Relaxed point defects in Sr3Sc2O5Te (P4/mmm)

Each is one defect in a periodic cell, named by the atoms that it adds and removes. Nearby atoms may have rearranged, and its site needn't be the most stable one. Unless it was free, the lattice is the bulk crystal's, which may come from another functional.

O in place of one Sc atom (O41Sc15Sr24Te8, charge -5), loosely relaxed in r2SCAN:
88
Lattice="-8.2586 -8.2586 0 8.2586 -8.2586 0 0 -8.2586 11.1786" pbc="T T T"
O -1.85 -10.637 0.046
Sr -0.183 -8.463 0.14
Sr 3.974 -12.637 0.303
Sr 0.654 -15.906 0.797
O -0.404 -13.879 1.143
O -5.609 -8.722 1.445
Sc -2.174 -14.344 1.845
Sc -6.15 -10.553 1.836
Sc 6.283 -10.206 1.917
O -2.054 -8.32 1.949
O 2.276 -12.169 2.041
O -4.077 -10.87 1.957
Sc 2.137 -10.216 1.966
Sc -2.025 -6.212 1.995
Sc 2.075 -6.161 1.959
Sc -2.075 -10.524 2.05
O 0.064 -10.257 2.091
O 0.022 -6.241 2.232
O -3.954 -6.007 2.184
O -1.948 -4.033 2.23
O 4.253 -10.171 2.291
O 2.091 -8.183 2.331
O 6.322 -8.116 2.336
O 0.08 -1.962 2.391
O 4.073 -6.16 2.453
O 1.993 -4.233 2.56
O -1.991 -12.457 2.726
O 1.141 -15.235 3.038
Sr 0.407 -12.974 3.301
Sr -4.887 -7.736 3.435
Sr 4.151 -12.331 3.626
Sr -0.03 -8.314 3.681
Sr 4.167 -8.187 3.743
Sr -4.131 -12.433 3.84
Sr -0.026 -4.117 3.755
Sr -0.186 -16.657 4.08
Te 2.069 -10.315 5.512
Te -2.091 -6.209 5.46
Te -2.095 -10.265 5.56
Te 2.07 -18.575 5.68
Te -6.234 -14.489 5.739
Te -2.136 -18.627 5.789
Te -2.093 -14.517 5.805
Te 2.034 -14.415 5.953
Sr 4.175 -16.472 7.35
Sr 4.13 -12.389 7.436
Sr -0.036 -12.325 7.354
Sr -0.013 -20.679 7.509
Sr -4.11 -12.365 7.514
Sr -4.155 -16.601 7.562
Sr -0.013 -16.511 7.624
Sr -0.015 -8.235 7.576
O -4.088 -14.491 8.833
O 4.132 -14.443 8.78
O 2.068 -12.361 8.75
O -0.026 -10.356 8.824
O -2.088 -20.681 8.889
O 2.083 -20.596 8.947
O 4.151 -18.509 8.857
O 2.104 -16.477 8.942
O 6.134 -16.479 8.907
O -2.044 -12.359 8.905
O -0.018 -22.668 8.984
O 0.023 -18.587 8.985
O -6.175 -16.573 8.987
O -0.01 -14.41 9.026
O -4.149 -18.637 9.134
Sc 2.066 -14.383 9.121
Sc 2.131 -18.525 9.162
O -2.044 -16.556 9.176
Sc -6.171 -14.463 9.176
Sc -2.066 -14.414 9.175
Sc -2.064 -10.268 9.217
Sc -2.066 -18.665 9.299
Sc 6.156 -14.453 9.339
Sc 1.975 -10.382 9.308
Sr 3.94 -16.404 10.99
O -5.891 -14.387 11.038
Sr 0.379 -20.435 11.079
O 2.132 -18.365 11.138
O 2.241 -14.392 11.142
Sr -0.271 -12.406 11.089
Sr 4.052 -12.35 11.057
O 1.798 -11.058 11.141
Sr -4.016 -16.217 11.167
O 5.416 -14.456 11.154
O -2.1 -14.303 11.163
O -2.011 -10.427 11.161

O in place of one Sc atom (O41Sc15Sr24Te8, charge -4, atomic moments summing to 0.7 μB), loosely relaxed in r2SCAN:
88
Lattice="-8.2586 -8.2586 0 8.2586 -8.2586 0 0 -8.2586 11.1786" pbc="T T T"
O -1.995 -10.349 0.022
Sr -0.196 -8.438 0.005
Sr -0.194 -3.951 0.011
O -2.013 -2.067 0.021
Sr 0.301 -16.236 0.139
Sr 0.301 -12.668 0.14
Sr 3.864 -12.681 0.14
Sr -4.391 -7.972 0.138
O -0.195 -14.454 1.778
O 2.076 -12.193 1.793
O -6.183 -8.46 1.79
O -3.922 -6.198 1.807
Sc -2.191 -14.455 1.909
Sc -6.183 -10.453 1.91
Sc 2.079 -10.2 1.913
Sc -1.93 -6.194 1.915
Sc -2.075 -10.366 2.007
Sc 6.177 -10.287 2.004
Sc 2.081 -6.194 1.966
O 0.015 -10.293 2.233
O -2 -8.268 2.177
O -2.007 -4.125 2.196
O 0.012 -2.104 2.227
O -2.067 -12.412 2.311
O -4.129 -10.345 2.263
O 4.128 -10.307 2.281
O 6.19 -8.241 2.312
O 2.078 -8.197 2.41
O 0.076 -6.195 2.4
O 2.079 -4.194 2.416
O 4.077 -6.195 2.452
Sr 0.263 -16.259 3.461
Sr 0.267 -12.653 3.464
Sr 3.87 -12.652 3.457
Sr -4.39 -7.998 3.456
O 2.063 -14.458 3.681
Sr -0.011 -8.288 3.738
Sr -0.011 -4.105 3.74
Sr -4.104 -12.373 3.763
Sr 4.152 -8.275 3.766
Te -2.081 -6.198 5.523
Te 2.059 -18.562 5.568
Te -2.041 -14.46 5.602
Te -2.053 -10.322 5.584
Te 2.058 -10.349 5.575
Te 6.198 -10.324 5.582
Te -6.196 -14.455 5.793
Te 2.048 -14.459 5.964
Sr -0.02 -16.546 7.415
Sr 4.145 -16.531 7.376
Sr -0.023 -12.364 7.412
Sr 4.147 -12.381 7.381
Sr -0.026 -20.628 7.53
Sr -4.093 -12.359 7.546
Sr -0.026 -8.288 7.53
Sr -4.093 -16.553 7.552
O 2.095 -16.507 8.848
O 0.014 -14.455 8.823
O 4.122 -14.459 8.837
O 2.092 -12.402 8.838
O -2.102 -20.66 8.905
O -0.006 -18.559 8.927
O 4.124 -18.539 8.94
O 6.155 -16.509 8.907
O -0.009 -10.352 8.932
O -0.04 -22.717 9.034
O 2.069 -20.604 9.024
O -4.132 -18.63 8.951
O -6.191 -16.567 9.031
O -2.029 -16.534 8.98
O -4.077 -14.455 9.028
O -2.032 -12.373 8.966
Sc -6.185 -14.456 9.09
Sc 2.04 -14.452 9.119
Sc 2.052 -18.521 9.21
Sc -1.987 -14.451 9.211
Sc 6.134 -14.455 9.209
Sc 2.052 -10.393 9.21
Sc -2.076 -18.614 9.253
Sc -2.082 -10.297 9.252
Sr 4.038 -16.451 10.988
O -6.174 -14.455 10.995
Sr 4.052 -12.444 11.002
O 2.032 -18.147 11.136
O 2.278 -14.452 11.148
O 5.727 -14.453 11.134
O -1.639 -14.445 11.139
O 2.032 -10.769 11.135

Te in place of one Sr atom (O40Sc16Sr23Te9, charge +2), loosely relaxed in r2SCAN:
88
Lattice="-8.2586 -8.2586 0 8.2586 -8.2586 0 0 -8.2586 11.1786" pbc="T T T"
O -6.388 -10.152 0.038
O 6.393 -10.123 0.041
O -6.331 -6.386 0.036
O 6.343 -6.418 0.04
Sc -2.047 -10.299 1.948
Sc 2.047 -10.3 1.948
Sc 2.046 -6.217 1.95
Sc -2.09 -14.435 1.966
Sc 2.088 -14.434 1.969
Sc -6.174 -10.349 1.967
Sc 6.172 -10.348 1.965
Sc -2.046 -6.217 1.951
O -2.001 -12.42 2.141
O 2.008 -12.419 2.15
O -4.161 -10.261 2.152
O 0.001 -10.329 2.237
O 4.161 -10.258 2.159
O 2.066 -8.26 2.247
O -4.159 -6.254 2.17
O 4.159 -6.256 2.172
O 0 -6.195 2.23
O -2 -4.101 2.158
O 2.006 -4.102 2.165
O -2.066 -8.26 2.251
O 0 -14.722 2.545
O 0 -18.32 2.56
O -1.8 -16.52 2.56
O 1.798 -16.521 2.55
Te -0.001 -16.519 3.474
Sr -4.129 -12.391 3.678
Sr 4.131 -12.388 3.679
Sr -0.001 -8.26 3.713
Sr -0.001 -12.379 3.757
Sr -4.12 -8.26 3.764
Sr 4.118 -8.259 3.767
Sr -0.001 -4.142 3.764
Te -6.185 -14.441 5.569
Te -2.104 -14.409 5.646
Te 2.103 -14.408 5.646
Te 6.182 -14.439 5.566
Te -6.152 -10.367 5.649
Te -2.075 -10.34 5.557
Te 2.073 -10.341 5.563
Te 6.152 -10.369 5.652
Sr -0.003 -16.517 7.304
Sr -4.155 -16.518 7.445
Sr 4.153 -16.518 7.444
Sr -0.003 -12.366 7.449
Sr -0.006 -8.263 7.364
Sr -0.002 -20.673 7.456
Sr -4.128 -12.388 7.473
Sr 4.129 -12.389 7.473
O -0.003 -22.735 8.894
O -0.002 -18.604 8.919
O -6.213 -16.52 8.876
O -2.09 -16.515 8.906
O 2.083 -16.515 8.909
O 6.206 -16.52 8.871
O -0.002 -14.434 8.931
O -0.003 -10.309 8.879
O -2.073 -20.659 9.104
O 2.072 -20.658 9.092
O -4.144 -18.589 9.097
O 4.14 -18.587 9.094
O -4.143 -14.445 9.078
O 4.139 -14.447 9.08
O -2.071 -12.376 9.09
O 2.069 -12.376 9.083
Sc -2.052 -18.561 9.16
Sc 2.049 -18.561 9.16
Sc -6.224 -14.485 9.229
Sc -2.051 -14.468 9.161
Sc 2.048 -14.469 9.16
Sc 6.217 -14.484 9.237
Sc -2.039 -10.297 9.24
Sc 2.032 -10.295 9.233
Sr -0.002 -8.262 10.894
Sr -0.006 -20.431 11.049
Sr -3.958 -16.514 11.039
Sr 3.97 -16.514 11.037
Sr -0.004 -12.567 11.041
Sr -4.169 -12.418 10.964
Sr 4.12 -12.39 10.961
Sr 0.001 -16.511 11.135
O -1.96 -18.473 11.155
O 1.962 -18.489 11.155
O -1.986 -14.558 11.156
O 1.985 -14.543 11.155

Te in place of one Sr atom (O40Sc16Sr23Te9, charge -2), loosely relaxed in r2SCAN:
88
Lattice="-8.2586 -8.2586 0 8.2586 -8.2586 0 0 -8.2586 11.1786" pbc="T T T"
Sr -4.222 -12.276 0.045
O -1.987 -10.502 0.011
O -6.145 -10.385 0.044
O 2.045 -10.255 0.031
O 2.218 -6.321 0.009
O -2.237 -6.029 0.014
Sr -8.177 -8.335 0.125
Sr -4.155 -8.256 0.11
Sr 0.015 -4.095 0.113
Sr 4.155 -12.416 0.204
O 0.05 -14.371 1.296
O 6.115 -8.31 1.286
Sc -2.026 -14.502 1.773
Sc 2.031 -14.459 1.862
Sc 6.2 -10.292 1.865
Sc -2.03 -10.368 1.987
Sc -6.219 -10.3 2.031
Sc 2.061 -10.319 1.997
O -6.07 -8.249 1.964
Sc -2.083 -6.176 1.989
Sc 2.108 -6.24 1.985
O -0.012 -2.189 1.972
O -4.104 -10.373 2.214
O -2.094 -8.272 2.161
O 0.012 -6.173 2.159
O 2.109 -4.165 2.205
O 2.083 -12.405 2.294
O 0.015 -10.342 2.34
O 4.149 -10.335 2.299
O -1.999 -12.45 2.354
O 2.08 -8.278 2.366
O 4.187 -6.268 2.352
O -4.125 -6.173 2.364
O -2.085 -4.136 2.369
Sr -4.1 -12.424 3.698
Sr 0.034 -12.427 3.736
Sr -0.015 -8.251 3.704
Sr 4.163 -8.296 3.747
Sr -4.164 -8.244 3.701
Sr -0.013 -4.1 3.702
Sr 4.133 -12.392 3.802
Te -0.699 -15.825 4.009
Te -6.193 -10.338 5.496
Te -2.04 -10.334 5.587
Te -2.003 -6.248 5.621
Te 2.069 -6.214 5.587
Te 2.013 -10.278 5.665
Te 2.172 -14.362 5.784
Te 6.101 -10.439 5.791
Te -2.086 -14.418 5.87
Sr 0.04 -16.565 7.328
Sr 4.141 -16.549 7.446
Sr 0.023 -20.66 7.452
Sr -4.15 -16.576 7.537
Sr 0.063 -12.367 7.537
Sr 4.133 -12.394 7.522
Sr -4.198 -12.323 7.452
Sr -0.011 -8.252 7.582
O -4.109 -14.448 8.725
O -2.07 -12.408 8.715
O -2.006 -20.645 8.851
O 2.05 -20.638 8.934
O 4.12 -18.571 8.934
O 2.033 -16.537 8.927
O 4.128 -14.518 8.851
O 0.013 -18.556 8.952
O -6.183 -16.514 9.033
O -0.005 -10.337 9.034
O 0.022 -22.698 9.101
O -4.129 -18.602 9.058
O -2.043 -16.515 9.107
O 6.175 -16.542 9.093
O -0.001 -14.481 9.11
O 2.084 -12.394 9.066
Sc -2.06 -18.599 9.197
Sc 2.071 -18.59 9.248
Sc 2.086 -14.464 9.192
Sc -6.121 -14.432 9.241
Sc -2.095 -14.419 9.211
Sc 6.163 -14.426 9.207
Sc -2.085 -10.399 9.242
Sc 2.067 -10.327 9.272
Sr 0.009 -16.497 10.936
Sr -0.162 -20.661 11.059
Sr 4.13 -16.394 11.06
O -5.657 -14.406 11.145
O 5.797 -14.04 11.082
O -2.115 -10.864 11.146

Te in place of one Sr atom (O40Sc16Sr23Te9, charge -4), relaxed in r2SCAN:
88
Lattice="-8.2586 -8.2586 0 8.2586 -8.2586 0 0 -8.2586 11.1786" pbc="T T T"
Sc -1.923 -14.574 1.819
Sc 6.331 -10.203 1.821
Sc 2.047 -14.502 1.901
Sc -6.214 -10.28 1.903
Sc -2.143 -10.375 1.999
Sc 2.07 -10.327 1.964
Sc 2.069 -6.188 1.963
Sc -2.145 -6.147 2.003
O -0.028 -10.312 2.089
O 4.166 -10.26 2.092
O -2.104 -8.261 2.08
O 4.166 -6.258 2.079
O -0.028 -6.208 2.09
O 2.097 -12.378 2.16
O 2.042 -8.258 2.225
O 2.096 -4.141 2.168
O -2.033 -4.119 2.349
O -2.032 -12.402 2.354
O -4.151 -10.349 2.385
O -6.085 -8.261 2.376
O -4.152 -6.17 2.389
O 0.054 -14.365 2.457
O 0.051 -2.156 2.455
O 6.164 -8.259 2.648
Sr -0.038 -8.26 3.624
Sr 0.045 -16.519 3.72
Sr -4.091 -12.46 3.671
Sr 0.006 -12.376 3.719
Sr 4.168 -12.319 3.671
Sr 4.128 -8.258 3.712
Sr 0.002 -4.141 3.719
Sr -4.124 -8.261 3.754
Te -2.047 -10.323 5.455
Te 2.073 -10.329 5.455
Te -2.049 -6.198 5.454
Te 2.072 -6.192 5.455
Te -2.047 -18.58 5.712
Te 2.071 -18.584 5.714
Te -2.047 -14.454 5.712
Te 2.075 -14.449 5.714
Sr 0.006 -20.635 7.449
Sr -4.124 -16.519 7.413
Sr 0.002 -12.398 7.448
Sr 0.046 -8.26 7.446
Sr -0.039 -16.517 7.542
Sr 4.13 -16.516 7.456
Sr 4.17 -12.459 7.497
Sr -4.092 -12.316 7.495
O 6.164 -16.515 8.519
O 0.053 -22.622 8.709
O 0.05 -10.413 8.712
O -2.032 -20.659 8.815
O -4.152 -18.608 8.783
O -6.083 -16.518 8.791
O -4.153 -14.427 8.78
O -2.033 -12.375 8.818
O 2.042 -16.516 8.941
O 2.097 -20.635 9.006
O 2.095 -12.398 8.997
O -0.028 -18.569 9.075
O 4.166 -18.517 9.075
O -2.105 -16.517 9.087
O -0.03 -14.467 9.077
O 4.165 -14.517 9.089
Sc -2.143 -18.631 9.167
Sc 2.069 -18.585 9.201
Sc -2.146 -14.403 9.167
Sc 2.068 -14.446 9.199
Sc 6.339 -14.573 9.349
Sc -6.21 -14.499 9.263
Sc 2.046 -10.278 9.263
Sc -1.926 -10.199 9.348
O -2.107 -22.004 11.174
Sr 4.074 -20.579 11.172
Sr -0.212 -20.439 11.176
O -2.206 -18.724 11.172
O -5.743 -18.595 11.173
O 2.067 -18.454 11.172
Sr -4.139 -16.524 11.172
Sr -0.093 -16.499 11.17
Sr 3.808 -16.511 11.169
Te 7.748 -16.518 11.173
O 2.054 -14.586 11.17
O -5.738 -14.448 11.172
O -2.198 -14.318 11.175
Sr -0.224 -12.584 11.175
Sr 4.089 -12.452 11.17
O -2.122 -11.024 11.173

Te in place of one Sr atom (O40Sc16Sr23Te9, charge +1, atomic moments summing to 0.7 μB), loosely relaxed in r2SCAN:
88
Lattice="-8.2586 -8.2586 0 8.2586 -8.2586 0 0 -8.2586 11.1786" pbc="T T T"
O 6.366 -10.145 0.038
O -6.294 -6.385 0.034
O 6.297 -6.419 0.036
O 1.891 -1.917 0.036
Sc -2.046 -10.296 1.941
Sc 2.046 -10.297 1.941
Sc -2.045 -6.22 1.944
Sc 2.044 -6.22 1.944
Sc -2.102 -14.428 1.97
Sc 2.1 -14.427 1.972
Sc -6.163 -10.359 1.973
Sc 6.16 -10.359 1.971
O -2.039 -12.398 2.127
O 2.044 -12.397 2.139
O -4.138 -10.298 2.15
O 4.138 -10.295 2.156
O -4.135 -6.22 2.176
O 0 -6.189 2.244
O 4.135 -6.224 2.178
O -2.034 -4.124 2.154
O 2.039 -4.125 2.163
O 0 -10.338 2.251
O -2.074 -8.26 2.272
O 2.071 -8.26 2.266
O 0 -14.51 2.474
O -6.249 -8.264 2.498
O 6.251 -8.265 2.515
O -0.001 -2.007 2.509
Te -0.003 -16.522 3.167
Sr -4.13 -12.39 3.683
Sr 4.13 -12.389 3.683
Sr -0.001 -8.261 3.706
Sr -0.001 -12.366 3.755
Sr -4.105 -8.261 3.771
Sr 4.101 -8.261 3.773
Sr -0.001 -4.161 3.768
Te -6.176 -14.446 5.599
Te 6.174 -14.444 5.597
Te -2.082 -10.341 5.586
Te 2.08 -10.341 5.59
Te -2.123 -14.393 5.665
Te 2.122 -14.393 5.665
Te -6.133 -10.38 5.675
Te 6.13 -10.381 5.678
Sr -0.004 -16.517 7.243
Sr -0.004 -8.261 7.379
Sr -0.002 -20.67 7.473
Sr -4.15 -16.517 7.454
Sr 4.147 -16.518 7.452
Sr -4.129 -12.387 7.487
Sr -0.002 -12.369 7.463
Sr 4.129 -12.389 7.488
O -0.002 -22.735 8.92
O -0.002 -18.598 8.916
O -6.209 -16.52 8.889
O -2.081 -16.514 8.897
O 2.073 -16.514 8.902
O 6.203 -16.52 8.88
O -0.002 -14.438 8.929
O -0.003 -10.308 8.896
O -2.071 -20.657 9.118
O 2.07 -20.656 9.104
O -4.141 -18.585 9.105
O 4.138 -18.583 9.101
O 4.137 -14.45 9.078
O -4.14 -14.448 9.078
O -2.07 -12.376 9.096
O 2.069 -12.377 9.087
Sc -2.05 -18.556 9.161
Sc 2.048 -18.557 9.159
Sc -6.217 -14.48 9.234
Sc -2.05 -14.469 9.16
Sc 2.047 -14.47 9.158
Sc 6.213 -14.481 9.241
Sc -2.043 -10.299 9.241
Sc 2.037 -10.3 9.237
Sr 0 -8.262 10.897
Sr 0.001 -16.508 11.047
Sr -4.161 -12.406 11.011
Sr 4.121 -12.389 11.01
Sr -0.004 -20.448 11.09
Sr -4.003 -16.506 11.075
Sr 4.017 -16.506 11.073
Sr -0.002 -12.532 11.079
O -1.941 -18.454 11.151
O 1.945 -18.473 11.15
O -1.978 -14.571 11.152
O 1.978 -14.554 11.151

Te in place of one Sr atom (O40Sc16Sr23Te9, charge -1, atomic moments summing to 0.6 μB), loosely relaxed in r2SCAN:
88
Lattice="-8.2586 -8.2586 0 8.2586 -8.2586 0 0 -8.2586 11.1786" pbc="T T T"
O -1.997 -10.516 0.012
O -6.118 -10.406 0.031
O 1.99 -10.171 0.016
O 2.214 -6.343 0.01
O -2.235 -6.032 0
Sr 4.163 -12.42 0.123
Sr -4.196 -12.293 0.051
Sr -4.185 -8.252 0.082
Sr -0.009 -4.067 0.084
Sr 0.06 -16.587 0.227
O 0.032 -14.324 1.439
O 6.075 -8.285 1.52
Sc -2.028 -14.476 1.822
Sc 2.056 -14.447 1.874
Sc 6.196 -10.322 1.9
Sc -2.042 -10.363 1.985
Sc -6.215 -10.307 2.016
Sc 2.059 -10.309 1.98
O -6.1 -8.247 1.97
Sc -2.085 -6.179 1.973
Sc 2.107 -6.224 1.986
O -0.009 -2.174 1.966
O -2.083 -8.27 2.139
O 0.008 -6.192 2.135
O 2.085 -12.382 2.239
O -4.111 -10.359 2.218
O 2.095 -4.157 2.21
O 0.007 -10.321 2.306
O 4.13 -10.343 2.252
O 2.07 -8.266 2.348
O -4.124 -6.182 2.349
O -2.075 -4.141 2.35
O -2.025 -12.426 2.37
O 4.17 -6.23 2.357
Sr -4.115 -12.406 3.707
Sr 0.033 -12.391 3.68
Sr 4.129 -12.385 3.746
Sr -4.15 -8.259 3.681
Sr -0.013 -8.252 3.711
Sr 4.15 -8.29 3.687
Sr -0.005 -4.114 3.688
Te -0.377 -15.995 4.261
Te -6.192 -10.342 5.517
Te -6.176 -14.465 5.611
Te 2.13 -14.364 5.647
Te -2.056 -10.351 5.601
Te 2.042 -10.314 5.646
Te -2.035 -6.233 5.613
Te -2.103 -14.433 5.719
Te 6.112 -10.397 5.654
Sr 0.014 -16.559 7.437
Sr 0.021 -20.649 7.458
Sr -4.143 -16.574 7.521
Sr 4.135 -16.55 7.456
Sr 0.039 -12.38 7.523
Sr 4.133 -12.383 7.492
Sr -4.189 -12.327 7.482
Sr -0.006 -8.258 7.607
O -4.11 -14.451 8.733
O -2.031 -20.643 8.826
O 4.116 -14.492 8.816
O -2.071 -12.413 8.75
O 0.003 -18.579 8.932
O 2.051 -16.529 8.887
O 2.054 -20.634 8.98
O -4.123 -18.612 9.012
O 4.117 -18.573 8.967
O -6.174 -16.526 9.03
O 2.08 -12.41 9.011
O -0.001 -10.353 9.035
O 0.013 -22.689 9.104
O -2.058 -16.527 9.068
O 6.17 -16.537 9.115
O -0.001 -14.476 9.061
Sc -2.059 -18.603 9.216
Sc 2.058 -18.573 9.234
Sc 2.081 -14.474 9.213
Sc -6.132 -14.445 9.23
Sc -2.09 -14.438 9.206
Sc 6.155 -14.425 9.211
Sc -2.078 -10.389 9.237
Sc 2.071 -10.339 9.259
Sr -0.117 -20.68 11.065
Sr 0.043 -16.51 11.092
Sr 4.161 -16.443 11.098
O -5.707 -14.409 11.141
O 5.827 -14.087 11.11
O -2.122 -10.78 11.154

Te in place of one Sr atom (O40Sc16Sr23Te9, charge -3, atomic moments summing to 0.6 μB), relaxed in r2SCAN:
88
Lattice="-8.2586 -8.2586 0 8.2586 -8.2586 0 0 -8.2586 11.1786" pbc="T T T"
O -1.991 -10.48 0.009
O -6.066 -10.449 0.03
O 1.984 -10.177 0.036
O 2.186 -6.336 0.006
O -2.21 -6.055 0.015
Sr -4.192 -12.293 0.086
Sr -8.141 -8.361 0.123
Sr -4.151 -8.209 0.063
Sr -0.042 -4.095 0.059
Sr 4.184 -12.444 0.215
O 0.057 -14.356 1.217
O 6.106 -8.313 1.187
Sc -1.99 -14.541 1.768
Sc 2.002 -14.48 1.879
Sc 6.224 -10.252 1.878
O -6.006 -8.279 1.871
O 0.019 -2.255 1.867
Sc -2.022 -10.373 1.991
Sc -6.19 -10.331 2.003
Sc 2.057 -10.31 2.006
Sc -2.079 -6.18 1.997
Sc 2.111 -6.248 1.988
O -2.095 -8.276 2.179
O 0.014 -6.174 2.18
O 2.142 -4.186 2.242
O -1.986 -12.459 2.333
O 2.075 -12.405 2.289
O -4.084 -10.406 2.254
O 4.154 -10.317 2.299
O 4.197 -6.284 2.328
O 0.016 -10.349 2.367
O 2.089 -8.277 2.403
O -4.126 -6.17 2.364
O -2.087 -4.132 2.363
Sr -4.062 -12.464 3.726
Sr 0.011 -12.474 3.745
Sr -4.17 -8.257 3.679
Sr -0.014 -8.254 3.712
Sr -0.003 -4.095 3.677
Sr 4.13 -12.384 3.788
Sr 4.207 -8.271 3.767
Te -0.526 -16.022 3.871
Te -6.162 -10.37 5.54
Te -2.042 -10.316 5.61
Te -2.02 -6.24 5.614
Te 2.044 -6.215 5.621
Te 2.026 -10.292 5.698
Te 2.152 -14.354 5.784
Te 6.097 -10.424 5.794
Te -2.157 -14.364 5.909
Sr 0.013 -16.536 7.24
Sr 0.019 -20.651 7.458
Sr -4.155 -16.536 7.537
Sr 4.132 -16.539 7.451
Sr 0.017 -12.365 7.532
Sr 4.129 -12.393 7.524
Sr -4.186 -12.33 7.503
Sr -0.012 -8.249 7.602
O -4.141 -14.446 8.826
O -2.071 -12.375 8.823
O -2.011 -20.637 8.861
O -0.001 -18.536 8.936
O 2.009 -16.52 8.898
O 4.117 -14.511 8.865
O 2.024 -20.62 8.986
O -4.127 -18.592 9.022
O 4.105 -18.539 8.979
O 2.067 -12.396 9.032
O 0.008 -22.689 9.081
O -6.19 -16.512 9.079
O -2.06 -16.507 9.1
O 6.17 -16.525 9.068
O -0.011 -14.463 9.099
O -0.005 -10.33 9.083
Sc -2.067 -18.588 9.184
Sc 2.05 -18.566 9.247
Sc 2.072 -14.457 9.183
Sc -2.105 -14.41 9.182
Sc 6.159 -14.422 9.22
Sc -6.147 -14.42 9.279
Sc -2.095 -10.368 9.28
Sc 2.079 -10.338 9.268
Sr -0.004 -16.486 10.888
Sr -0.166 -20.642 11.051
Sr 4.105 -16.399 11.054
O 5.801 -14.029 11.084
O -5.668 -14.385 11.17
O -2.142 -10.85 11.17

Te in place of one Sc atom (O40Sc15Sr24Te9, charge +1), loosely relaxed in r2SCAN:
88
Lattice="-8.2586 -8.2586 0 8.2586 -8.2586 0 0 -8.2586 11.1786" pbc="T T T"
Sr -0.044 -12.359 0.016
Sr 4.155 -12.341 0.014
O -2.061 -10.329 0.017
Sr -4.092 -8.28 0.015
Sr 8.228 -8.287 0.012
O 5.96 -6.192 -0.001
O -2.064 -2.08 0.017
O 2.042 -14.481 0.158
O -0.006 -14.458 1.927
O 2.065 -12.387 1.881
Sc 2.065 -10.245 1.948
O -6.193 -8.267 1.926
O -4.122 -6.196 1.882
Sc -1.978 -6.196 1.948
Sc -2.148 -14.457 1.953
Sc -6.193 -10.403 1.951
Sc -2.064 -10.325 1.988
Sc 6.195 -10.327 1.989
Sc 2.065 -6.194 1.966
Te 2.067 -14.455 2.061
O -2.042 -12.401 2.249
O 0.011 -10.35 2.248
O 4.12 -10.355 2.247
O -4.137 -10.304 2.247
O -2.085 -8.252 2.249
O 6.215 -8.254 2.246
O 0.01 -2.046 2.247
O 2.067 -8.24 2.303
O 0.025 -6.194 2.32
O 4.108 -6.195 2.314
O -2.082 -4.143 2.253
O 2.066 -4.15 2.3
Sr -0.021 -16.54 3.712
Sr -4.13 -12.389 3.745
Sr -0.021 -12.375 3.71
Sr 4.152 -12.374 3.71
Sr -4.112 -8.28 3.708
Sr 0.002 -8.262 3.744
Sr 4.129 -8.264 3.743
Sr 0.002 -4.129 3.749
Te -2.064 -18.593 5.611
Te -2.048 -14.45 5.591
Te 6.19 -14.45 5.583
Te -6.197 -10.326 5.583
Te -2.058 -10.334 5.607
Te 2.063 -10.342 5.581
Te -6.198 -14.451 5.739
Te 2.058 -14.445 5.701
Sr 0.006 -20.653 7.519
Sr -4.132 -16.516 7.521
Sr -0.003 -16.525 7.453
Sr 4.135 -16.525 7.459
Sr -4.134 -12.397 7.523
Sr -0.002 -12.387 7.455
Sr 4.136 -12.386 7.456
Sr 0.004 -8.256 7.522
O 2.065 -16.513 8.922
O 0.007 -14.457 8.921
O 4.125 -14.455 8.924
O 2.066 -12.394 8.925
O -2.064 -20.651 8.979
O -4.13 -18.587 8.983
O 0.002 -18.583 8.986
O 4.129 -18.586 8.983
O -2.061 -16.519 8.982
O 6.193 -16.52 8.986
O -2.061 -12.393 8.976
O 0.001 -10.33 8.983
O 0.001 -22.713 9.11
O 2.065 -20.652 9.113
O -6.194 -16.518 9.096
O -4.13 -14.459 9.124
Sc 2.065 -14.453 9.146
Sc -2.065 -18.586 9.217
Sc 2.065 -18.558 9.218
Sc -2.037 -14.455 9.222
Sc 6.168 -14.456 9.22
Sc -2.064 -10.327 9.217
Sc 2.065 -10.348 9.22
Sc -6.194 -14.457 9.3
Sr 0.024 -16.497 11.069
Sr 4.095 -16.489 11.072
Sr 0.022 -12.403 11.071
Sr 4.1 -12.411 11.079
O 2.077 -18.337 11.174
O -1.806 -14.46 11.176
O 2.074 -14.457 11.16
O 2.063 -10.555 11.176
